Relaxed point defects in BAlO3 (Pnma)

Each is one defect in a periodic cell, named by the atoms that it adds and removes. Nearby atoms may have rearranged, and its site needn't be the most stable one. Unless it was free, the lattice is the bulk crystal's, which may come from another functional.

One interstitial H atom (Al16B16HO48, net moment 1 μB), relaxed in r2SCAN with the lattice free:
81
Lattice="5.3519 -7.1571 0.0023 5.3483 0 -8.546 10.6967 14.3144 -17.092" pbc="T T T"
Al 18.721 7.184 -23.502
B 15.353 12.525 -23.519
O 15.042 11.348 -22.856
O 16.299 8.948 -22.174
O 17.721 6.539 -22.03
B 18.035 5.372 -21.362
Al 16.062 7.163 -21.369
O 14.387 10.117 -20.711
O 13.196 12.526 -20.095
O 17.064 7.776 -19.889
B 15.363 5.371 -19.242
Al 13.381 7.16 -19.237
Al 13.382 10.735 -19.237
O 15.049 4.202 -18.572
O 15.048 6.539 -18.574
O 13.563 8.947 -18.377
O 16.233 1.79 -17.957
O 12.379 6.528 -17.771
O 12.379 11.366 -17.771
B 12.691 5.364 -17.093
Al 10.722 7.15 -17.104
B 14.073 8.947 -17.105
Al 10.723 10.745 -17.105
O 14.363 2.963 -16.458
O 14.391 7.779 -16.437
O 10.516 12.529 -16.245
O 13.193 5.365 -15.82
O 11.73 7.766 -15.641
O 11.731 10.129 -15.641
H 9.945 8.952 -15.346
Al 13.359 3.601 -14.96
B 10.004 5.37 -14.973
B 11.253 8.948 -15.017
O 9.692 4.205 -14.299
O 9.694 6.547 -14.31
O 13.571 1.79 -14.105
O 10.898 1.79 -13.679
O 12.369 -0.622 -13.485
O 12.369 4.202 -13.484
B 12.687 -1.791 -12.817
Al 10.702 3.583 -12.824
B 8.727 8.947 -12.832
O 9.043 2.96 -12.16
O 9.038 7.778 -12.165
O 10.522 5.371 -11.968
O 7.848 5.369 -11.549
O 11.716 0.621 -11.35
O 11.716 2.959 -11.35
B 10.014 -1.79 -10.696
B 11.399 1.79 -10.682
Al 8.029 3.588 -10.699
O 9.7 -2.959 -10.028
O 9.701 -0.621 -10.026
O 8.207 1.79 -9.853
O 10.894 -5.367 -9.406
O 7.024 -0.614 -9.215
O 7.025 4.195 -9.215
Al 10.704 -3.578 -8.552
B 8.703 1.79 -8.589
B 7.343 -1.783 -8.547
O 9.043 -4.199 -7.891
O 9.014 0.617 -7.912
O 5.167 5.365 -7.699
O 7.845 -1.784 -7.274
O 6.361 0.621 -7.076
O 6.361 2.959 -7.076
Al 8.024 -3.604 -6.41
Al 8.012 -0.02 -6.414
B 6.048 1.79 -6.406
O 4.343 -0.624 -5.753
O 8.24 -5.367 -5.555
O 7.025 -2.958 -4.938
Al 5.365 -3.583 -4.277
Al 5.354 -0.002 -4.278
B 3.383 1.79 -4.287
O 3.694 0.621 -3.614
O 5.174 -1.79 -3.423
O 6.368 -4.196 -2.797
Al 2.681 -0.007 -2.153
B 6.057 -5.367 -2.13
Al 5.356 -7.156 -0.006
